Relaxed structures from a DFT study of one Rh atom on free-standing pristine monolayer 1H-MoTe2

They can include metastable forms and reference structures, such as a clean host or a free molecule. Learned potentials proposed many of the starting structures, and made any amorphous part.

A slab (Mo21RhTe42, net moment 3 μB), relaxed in r2SCAN+rVV10:
64
Lattice="15.928 3.0653 0 -10.6187 12.2614 0 0 0 18" pbc="T T F"
Te 5.304 1.03 6.602
Te 3.523 4.078 6.62
Te 7.069 4.088 6.595
Te 10.635 4.1 6.615
Te -5.31 7.145 6.586
Te -1.776 7.148 6.599
Te 1.765 7.146 6.598
Te 5.301 7.139 6.596
Te 12.381 7.147 6.594
Te 8.847 7.153 6.595
Te -7.087 10.22 6.6
Te -3.545 10.231 6.587
Te -0.002 10.214 6.591
Te 3.541 10.219 6.593
Te 7.068 10.215 6.59
Te -1.754 13.293 6.597
Te 1.791 13.295 6.613
Te 5.303 13.281 6.597
Te 1.734 1.036 6.693
Te -0.008 4.05 6.693
Te 14.203 4.114 6.704
Mo 3.565 2.048 8.428
Mo 7.091 2.044 8.39
Mo 10.631 2.049 8.404
Mo -1.828 5.119 8.412
Mo 1.785 5.134 8.426
Mo 5.3 5.101 8.404
Mo 8.835 5.111 8.391
Mo 12.377 5.155 8.431
Mo -3.552 8.19 8.38
Mo -0.003 8.174 8.394
Mo 3.538 8.18 8.388
Mo 7.071 8.173 8.386
Mo 10.623 8.171 8.396
Mo -8.87 11.189 8.414
Mo -5.309 11.245 8.394
Mo -1.769 11.243 8.385
Mo 1.766 11.23 8.388
Mo 5.308 11.246 8.397
Mo 8.85 11.223 8.381
Mo 3.575 14.274 8.431
Mo 0.008 2.047 8.527
Te 3.538 4.09 10.221
Te 7.075 4.085 10.192
Te 10.586 4.097 10.198
Te -5.311 7.154 10.182
Te -1.797 7.187 10.188
Te 1.778 7.191 10.203
Te 5.306 7.154 10.186
Te 8.838 7.157 10.183
Te 12.366 7.173 10.234
Te -7.061 10.181 10.187
Te -3.54 10.225 10.184
Te -0.008 10.218 10.186
Te 3.539 10.216 10.187
Te 7.08 10.209 10.182
Te -5.269 13.279 10.201
Te -1.761 13.282 10.188
Te 1.763 13.251 10.198
Te 5.317 13.255 10.235
Te 1.917 0.906 10.288
Te 14.009 4.001 10.327
Te -0.028 4.271 10.28
Rh 0.022 2.058 11.414

A slab (Mo21RhTe42, net moment 3 μB), relaxed in r2SCAN+rVV10:
64
Lattice="15.928 3.0653 0 -10.6187 12.2614 0 0 0 18" pbc="T T F"
Te -3.514 4.076 6.596
Te 3.563 4.079 6.594
Te 7.098 4.075 6.586
Te 10.649 4.076 6.601
Te -5.285 7.134 6.594
Te -1.745 7.111 6.613
Te 1.797 7.115 6.615
Te 5.336 7.137 6.596
Te 8.876 7.146 6.59
Te -7.058 10.208 6.598
Te -3.517 10.204 6.591
Te 0.025 10.182 6.598
Te 3.57 10.209 6.595
Te 7.097 10.215 6.596
Te -5.285 13.274 6.6
Te -1.731 13.264 6.587
Te 1.805 13.267 6.602
Te 5.335 13.286 6.621
Te 1.766 1.031 6.693
Te 0.025 4.019 6.705
Te 14.213 4.094 6.693
Mo 7.124 2.03 8.381
Mo 3.602 2.072 8.412
Mo -1.79 5.077 8.431
Mo 1.841 5.079 8.431
Mo 5.329 5.089 8.396
Mo 8.858 5.1 8.381
Mo 12.381 5.136 8.414
Mo 0.023 8.143 8.404
Mo -7.05 8.156 8.388
Mo -3.521 8.166 8.389
Mo 3.573 8.169 8.391
Mo 7.107 8.166 8.386
Mo 10.649 8.155 8.398
Mo -8.809 11.197 8.426
Mo -5.283 11.224 8.395
Mo -1.743 11.221 8.385
Mo 1.79 11.212 8.39
Mo 5.332 11.234 8.404
Mo 0.029 14.284 8.394
Mo 3.555 14.264 8.429
Mo 0.024 2.018 8.527
Te 3.593 4.079 10.235
Te 7.106 4.071 10.183
Te 10.602 4.073 10.187
Te -5.287 7.137 10.186
Te 5.343 7.143 10.183
Te 8.866 7.139 10.183
Te 12.385 7.143 10.235
Te -1.769 7.157 10.198
Te 1.819 7.159 10.198
Te -7.025 10.174 10.203
Te -3.511 10.208 10.187
Te 0.019 10.194 10.188
Te 3.565 10.206 10.192
Te 7.106 10.204 10.187
Te 1.771 13.234 10.201
Te -5.241 13.273 10.188
Te -1.739 13.262 10.185
Te 5.337 13.266 10.22
Te 1.967 0.937 10.28
Te 14.009 4.001 10.289
Te 0.025 4.242 10.326
Rh 0.026 2.001 11.414

A slab (Mo21RhTe42, net moment 3 μB), relaxed in r2SCAN+rVV10:
64
Lattice="15.928 3.0653 0 -10.6187 12.2614 0 0 0 18" pbc="T T F"
Te -3.541 4.217 7.087
Te -1.881 13.214 7.086
Te 5.425 13.219 7.087
Te 1.758 1.008 7.19
Te 5.286 1.019 7.186
Te -0.013 4.1 7.196
Te 3.519 4.082 7.185
Te 7.076 4.067 7.196
Te 5.326 7.134 7.185
Te 8.868 7.147 7.189
Te -5.321 7.166 7.186
Te -1.758 7.173 7.186
Te 1.779 7.172 7.185
Te -7.059 10.22 7.186
Te -3.545 10.198 7.186
Te -0.002 10.234 7.19
Te 3.56 10.221 7.196
Te 7.094 10.197 7.186
Te 10.616 4.081 7.35
Te 14.156 4.092 7.351
Te 1.778 13.281 7.351
Mo 3.522 2.029 8.982
Mo 7.068 2 8.992
Mo 0.073 2.089 9.016
Mo -1.8 5.139 8.993
Mo 1.758 5.134 8.98
Mo 5.294 5.082 8.98
Mo 8.775 5.148 9.015
Mo 12.382 5.504 9.026
Mo -7.082 8.181 8.982
Mo -3.542 8.166 8.982
Mo -0.001 8.196 8.982
Mo 3.571 8.171 8.98
Mo 7.103 8.164 8.982
Mo 10.642 8.198 8.994
Mo -8.838 11.206 8.994
Mo -5.299 11.238 8.982
Mo -1.802 11.246 8.993
Mo 1.777 11.152 9.015
Mo 5.353 11.249 8.993
Mo -0.339 14.1 9.025
Mo 3.886 14.111 9.027
Rh 12.389 3.064 9.395
Te 1.794 1.003 10.8
Te 0.002 4.136 10.79
Te 3.517 4.085 10.773
Te 7.037 4.061 10.789
Te 5.324 7.132 10.772
Te -5.321 7.178 10.784
Te -1.758 7.183 10.784
Te 1.782 7.172 10.772
Te 8.854 7.181 10.8
Te -7.049 10.215 10.784
Te -3.555 10.193 10.784
Te -0.025 10.205 10.799
Te 3.585 10.191 10.79
Te 7.103 10.192 10.784
Te -5.341 13.275 10.784
Te 10.513 4.138 10.867
Te 14.256 4.153 10.866
Te -3.54 4.263 10.914
Te -1.921 13.192 10.913
Te 1.78 13.164 10.865
Te 5.464 13.195 10.914

A slab (Mo21RhTe42, net moment 3 μB), relaxed in r2SCAN+rVV10:
64
Lattice="15.928 3.0653 0 -10.6187 12.2614 0 0 0 18" pbc="T T F"
Te -3.535 4.207 7.108
Te -0.135 10.171 7.106
Te 7.231 10.154 7.093
Te 1.528 13.209 7.135
Te -1.925 13.26 7.143
Te 5.26 1.044 7.203
Te 1.778 1.051 7.193
Te 3.524 4.14 7.224
Te 7.063 4.107 7.197
Te 0.008 4.177 7.173
Te 8.889 7.148 7.222
Te -5.265 7.174 7.193
Te -1.759 7.17 7.216
Te 1.79 7.229 7.191
Te 5.325 7.202 7.21
Te -7.033 10.198 7.196
Te -3.569 10.23 7.192
Te 5.454 13.278 7.183
Te 10.65 4.087 7.276
Te 14.185 4.19 7.303
Te 3.575 10.359 7.307
Mo 3.517 2.073 9
Mo 7.026 2.055 9
Mo 0.117 2.196 9
Rh 13.021 2.651 9
Mo -1.795 5.122 9
Mo 8.833 5.103 9
Mo 1.741 5.208 9
Mo 5.321 5.153 9
Mo 12.383 5.411 9
Mo -7.04 8.134 9
Mo -3.526 8.208 9
Mo 0.008 8.222 9
Mo 3.55 8.218 9
Mo 7.121 8.213 9
Mo 10.682 8.216 9
Mo 1.449 11.14 9
Mo -5.305 11.246 9
Mo -1.814 11.247 9
Mo 5.705 11.182 9
Mo -8.733 11.277 9
Mo 3.547 12.701 9
Mo -0.247 14.182 9
Te 10.65 4.087 10.724
Te 14.184 4.19 10.697
Te 3.575 10.359 10.693
Te 5.26 1.044 10.797
Te 1.778 1.051 10.807
Te 3.525 4.14 10.776
Te 7.063 4.107 10.803
Te 0.008 4.177 10.827
Te 8.889 7.148 10.778
Te -5.265 7.175 10.807
Te -1.759 7.17 10.785
Te 1.79 7.229 10.81
Te 5.325 7.202 10.79
Te -7.033 10.198 10.804
Te -3.569 10.23 10.808
Te 5.454 13.278 10.817
Te -3.535 4.207 10.892
Te -0.135 10.171 10.893
Te 7.231 10.154 10.907
Te 1.528 13.209 10.865
Te -1.925 13.26 10.857

A slab (Mo21RhTe42, net moment 3 μB), relaxed in r2SCAN+rVV10:
64
Lattice="15.928 3.0653 0 -10.6187 12.2614 0 0 0 18" pbc="T T F"
Te 1.76 1.028 6.389
Te 5.32 1.029 6.379
Te -3.541 4.089 6.402
Te -0.008 4.086 6.402
Te 3.537 4.094 6.389
Te 7.082 4.1 6.388
Te 10.617 4.089 6.392
Te 14.157 4.092 6.399
Te 1.765 7.147 6.402
Te -5.315 7.152 6.402
Te -1.776 7.152 6.403
Te 5.307 7.152 6.396
Te 8.85 7.161 6.397
Te -7.08 10.21 6.389
Te -3.536 10.215 6.39
Te -0.004 10.213 6.396
Te 3.535 10.211 6.394
Te 7.081 10.216 6.398
Te -1.761 13.28 6.385
Te 1.768 13.28 6.39
Te 5.291 13.272 6.371
Mo -0.007 2.048 8.197
Mo 3.549 2.046 8.172
Mo 10.621 2.043 8.186
Mo 7.096 2.053 8.169
Mo -1.774 5.111 8.201
Mo 1.768 5.1 8.196
Mo 5.303 5.108 8.191
Mo 8.85 5.116 8.189
Mo 12.382 5.109 8.194
Mo -3.547 8.18 8.197
Mo -0.004 8.172 8.196
Mo 3.538 8.172 8.194
Mo 7.075 8.173 8.194
Mo 10.619 8.177 8.199
Mo -8.873 11.228 8.163
Mo -5.305 11.249 8.172
Mo -1.775 11.238 8.19
Mo 1.766 11.238 8.189
Mo 5.305 11.243 8.186
Mo 8.848 11.235 8.197
Mo 3.54 14.298 8.185
Te 1.808 0.987 9.986
Te 5.305 1.021 10.012
Te -0.003 4.088 9.997
Te 3.54 4.072 9.988
Te 7.08 4.087 9.979
Te 10.613 4.084 9.985
Te 14.151 4.08 9.984
Te 1.769 7.148 9.99
Te 5.306 7.147 9.99
Te 12.386 7.149 9.995
Te -5.31 7.155 9.996
Te -1.776 7.157 9.995
Te 8.846 7.153 9.991
Te -3.553 10.229 9.989
Te -0.005 10.22 9.987
Te 3.537 10.218 9.985
Te 7.071 10.216 9.986
Te -7.093 10.272 9.986
Te -1.769 13.287 9.979
Te 1.768 13.282 9.984
Te 5.305 13.282 9.981
Rh -7.055 12.278 11.629

A slab (Mo21RhTe42, net moment 3 μB), relaxed in r2SCAN+rVV10:
64
Lattice="15.928 3.0653 0 -10.6187 12.2614 0 0 0 18" pbc="T T F"
Te 3.532 4.215 7.086
Te -3.43 10.153 7.087
Te 5.192 13.213 7.087
Te 0.012 4.079 7.189
Te 7.06 4.1 7.195
Te 10.592 4.081 7.183
Te 14.148 4.066 7.195
Te -1.762 7.13 7.185
Te 12.398 7.134 7.184
Te -5.296 7.156 7.196
Te 1.752 7.164 7.185
Te 5.315 7.173 7.184
Te 8.851 7.172 7.184
Te 0.014 10.219 7.185
Te 3.528 10.198 7.185
Te 7.07 10.234 7.189
Te -1.787 13.269 7.188
Te 1.741 13.279 7.185
Te 5.303 1.027 7.349
Te 1.761 1.014 7.351
Te -7.077 10.217 7.353
Mo -0.082 2.08 9.015
Mo 7.147 2.088 9.014
Mo 3.53 2.436 9.026
Mo -1.753 5.097 8.981
Mo 1.788 5.131 8.993
Mo 5.273 5.139 8.992
Mo 8.831 5.134 8.978
Mo 12.366 5.082 8.979
Mo -3.502 8.184 8.992
Mo -0.009 8.179 8.982
Mo 3.53 8.165 8.981
Mo 7.071 8.196 8.981
Mo 10.644 8.171 8.979
Mo -9.194 11.035 9.027
Mo -4.968 11.048 9.027
Mo -1.763 11.205 8.993
Mo 1.773 11.237 8.981
Mo 5.271 11.245 8.994
Mo 8.848 11.153 9.016
Mo -0.023 14.29 8.981
Mo 3.522 14.261 8.992
Rh -7.085 12.258 9.398
Te -0.001 4.114 10.799
Te 7.075 4.136 10.788
Te 10.59 4.084 10.772
Te 14.109 4.06 10.79
Te -5.271 7.125 10.79
Te -1.752 7.125 10.783
Te 12.396 7.131 10.772
Te 1.752 7.176 10.783
Te 5.315 7.183 10.783
Te 8.854 7.172 10.771
Te 0.024 10.213 10.783
Te 3.518 10.192 10.783
Te 7.047 10.204 10.799
Te -1.751 13.264 10.798
Te 1.731 13.274 10.783
Te 1.657 1.07 10.867
Te 5.404 1.087 10.865
Te 3.534 4.262 10.912
Te -7.075 10.097 10.869
Te -3.39 10.129 10.913
Te 5.151 13.191 10.914

A slab (Mo21RhTe42, net moment 3 μB), relaxed in r2SCAN+rVV10:
64
Lattice="15.928 3.0653 0 -10.6187 12.2614 0 0 0 18" pbc="T T F"
Te 3.549 4.231 7.106
Te -5.166 7.083 7.108
Te -6.839 10.141 7.13
Te -3.409 10.178 7.138
Te 3.409 10.178 7.091
Te -3.517 4.075 7.228
Te 0.008 4.14 7.173
Te 7.05 4.133 7.221
Te 10.576 4.1 7.209
Te 14.113 4.101 7.178
Te -1.731 7.158 7.189
Te 1.762 7.176 7.227
Te 5.322 7.235 7.205
Te 8.846 7.205 7.198
Te -0.015 10.237 7.187
Te -1.817 13.301 7.185
Te 1.694 13.28 7.217
Te 5.171 13.296 7.19
Te 5.263 1.035 7.283
Te 1.731 1.117 7.314
Te 7.059 10.371 7.306
Mo 10.54 2.041 9
Mo 7.077 2.073 9
Mo -0.152 2.163 9
Mo 3.537 2.372 9
Mo 1.797 5.114 9
Mo 12.368 5.085 9
Mo -1.727 5.151 9
Mo 5.259 5.19 9
Mo 8.831 5.171 9
Mo -6.744 8.076 9
Mo -3.491 8.167 9
Mo -0.02 8.216 9
Mo 3.536 8.239 9
Mo 7.09 8.229 9
Mo 10.634 8.198 9
Mo -5.064 11.116 9
Mo -1.762 11.249 9
Mo 1.741 11.196 9
Mo 4.93 11.198 9
Rh -7.68 11.867 9
Mo 7.089 12.714 9
Mo 3.424 14.364 9
Te 5.263 1.035 10.717
Te 1.731 1.117 10.686
Te 7.059 10.371 10.694
Te -3.517 4.075 10.772
Te 0.008 4.14 10.828
Te 7.05 4.133 10.778
Te 10.576 4.1 10.791
Te 14.113 4.101 10.821
Te -1.731 7.158 10.811
Te 1.762 7.176 10.773
Te 5.322 7.235 10.795
Te 8.846 7.205 10.802
Te -0.015 10.237 10.813
Te -1.817 13.301 10.815
Te 1.695 13.28 10.783
Te 5.171 13.296 10.81
Te 3.549 4.231 10.894
Te -5.166 7.083 10.892
Te -6.839 10.141 10.87
Te -3.41 10.178 10.862
Te 3.409 10.178 10.909

A slab (Mo21RhTe42, net moment 3 μB), relaxed in r2SCAN+rVV10:
64
Lattice="15.928 3.0653 0 -10.6187 12.2614 0 0 0 18" pbc="T T F"
Te 1.657 1.071 7.134
Te 5.402 1.088 7.134
Te 3.532 4.263 7.086
Te -7.076 10.099 7.134
Te -3.391 10.129 7.086
Te 5.152 13.193 7.088
Te -0.001 4.114 7.202
Te 7.075 4.137 7.209
Te 10.589 4.085 7.228
Te 14.109 4.061 7.21
Te -5.272 7.126 7.21
Te -1.752 7.125 7.216
Te 12.396 7.131 7.228
Te 1.752 7.178 7.216
Te 5.314 7.184 7.217
Te 8.854 7.173 7.228
Te 0.023 10.215 7.216
Te 3.518 10.193 7.216
Te 7.047 10.205 7.201
Te -1.752 13.265 7.201
Te 1.731 13.275 7.217
Rh -7.084 12.261 8.604
Mo -0.082 2.08 8.985
Mo 7.146 2.09 8.984
Mo 3.526 2.438 8.973
Mo -1.754 5.098 9.018
Mo 1.788 5.133 9.006
Mo 5.274 5.139 9.007
Mo 8.83 5.135 9.021
Mo 12.366 5.083 9.021
Mo -3.502 8.184 9.007
Mo -0.01 8.18 9.018
Mo 3.529 8.166 9.018
Mo 7.071 8.196 9.018
Mo 10.643 8.172 9.02
Mo -9.193 11.036 8.975
Mo -4.97 11.045 8.973
Mo -1.766 11.207 9.006
Mo 1.773 11.239 9.018
Mo 5.271 11.246 9.007
Mo 8.847 11.154 8.985
Mo -0.024 14.29 9.019
Mo 3.522 14.262 9.008
Te 5.301 1.027 10.648
Te -7.078 10.216 10.65
Te 1.76 1.015 10.65
Te 0.012 4.08 10.81
Te 7.06 4.1 10.805
Te 10.591 4.082 10.815
Te 14.147 4.067 10.805
Te -1.762 7.131 10.814
Te 12.398 7.134 10.815
Te -5.296 7.157 10.803
Te 1.751 7.166 10.814
Te 5.314 7.173 10.814
Te 8.851 7.173 10.815
Te 0.013 10.22 10.814
Te 3.527 10.199 10.814
Te 7.069 10.234 10.811
Te -1.789 13.27 10.811
Te 1.74 13.28 10.815
Te 3.531 4.217 10.913
Te -3.43 10.153 10.913
Te 5.192 13.214 10.914
